Tetragonal Sr3La2O5Te from first principles

Sr3La2O5Te was built from Sr3Sc2O5Te (P4/mmm; itself a constructed crystal) by replacing Sc by La.

How was it computed?
We optimised the atoms and lattice with plane-wave HSE06 in VASP, keeping the symmetry. We then ran G0W0@HSE06 (VASP) on the result.

Computing times, on virtual CPUs of a shared AMD EPYC server
Method | k-points | One run
HSE06 (VASP) | 3×3×1 | 6.2 min on 4 CPUs
r2SCAN (VASP) | 6×6×2 | 4.9 min on 2 CPUs
M11-L (VASP) | 6×6×2 | 33 min on 4 CPUs
r2SCANh (VASP) | 4×4×1 | 4.4 min on 8 CPUs
G0W0@HSE06 (VASP) | 4×4×1 | 39 min on 16 CPUs
evGW0@PBEsol (VASP) | 2×2×1 | 4.9 min on 12 CPUs
One run is the wall time to compute the 11-atom cell from scratch, at fixed geometry with those k-points, plus any analysis of its bands, orbitals and charges, which differs between methods. Semilocal runs correct the energies, forces and stresses of HSE06 (VASP) for a coarse k-mesh, and a single run's time leaves them out.

A machine-learned potential finds that this structure, once disturbed, distorts and gains at least 141 meV per atom. The G0W0@HSE06 gap is rough, as its basis and k-mesh aren't fully converged. Spin-orbit coupling is left out of the properties listed below, though the crystal holds Te. Optical values are for the mean permittivity over polarisations, from direct transitions, broadened by 0.1 eV or more, and lack excitons, local fields and phonons. They have a k-mesh of their own, which can leave them a few per cent off. For G0W0@HSE06 they come from the transitions of r2SCAN, all moved by the difference between the direct gaps, which can jump by a few tenths of an eV where that gap changes its k-point or its bands. For HSE06 they come from its own bands, often on a coarser mesh. The onset of absorption is not the band gap. In tests on known crystals, it was typically 23% too low in PBEsol and 8% too low in r2SCAN, but 9% too high with the hybrid HSE06. The HSE06 k-mesh is coarse, which can put its gap about 0.1 eV off.

Where are the atoms?
The crystal is tetragonal (P4/mmm). Its primitive cell in JSON:
{"lattice_angstrom": [[4.5368, 0.0, 0.0], [0.0, 4.5368, 0.0], [0.0, 0.0, 11.9379]], "species": ["O", "O", "O", "O", "O", "La", "La", "Sr", "Sr", "Sr", "Te"], "fractional": [[0.5, 0.5, 0.0], [0.0, 0.5, 0.2252], [0.0, 0.5, 0.7748], [0.5, 0.0, 0.2252], [0.5, 0.0, 0.7748], [0.5, 0.5, 0.1944], [0.5, 0.5, 0.8056], [0.0, 0.0, 0.0], [0.0, 0.0, 0.339], [0.0, 0.0, 0.661], [0.5, 0.5, 0.5]]}

What does the calculation predict?
Property | HSE06 | G0W0@HSE06
Band gap (eV) | 1.55 | 2.32
Formation energy (eV/atom) | −2.757 | n/a
Volume per atom (Å³) | 22.34 | n/a
Onset of strong absorption (10 per μm), in eV | 4.09 | 4.38

In HSE06 the gap is indirect; the conduction edge is mainly Sr s and O p. The self-consistent evGW0@PBEsol in the program VASP gives a band gap of 1.97 eV. LDA in the program GPAW disagrees on the band gap, giving 0.33 eV. PBEsol in the program VASP disagrees on the band gap, giving 0.54 eV.

What is known of its stability?
At 0 K, PBEsol in the program VASP finds it unstable, with imaginary vibration at the zone centre (down to 167i cm⁻¹).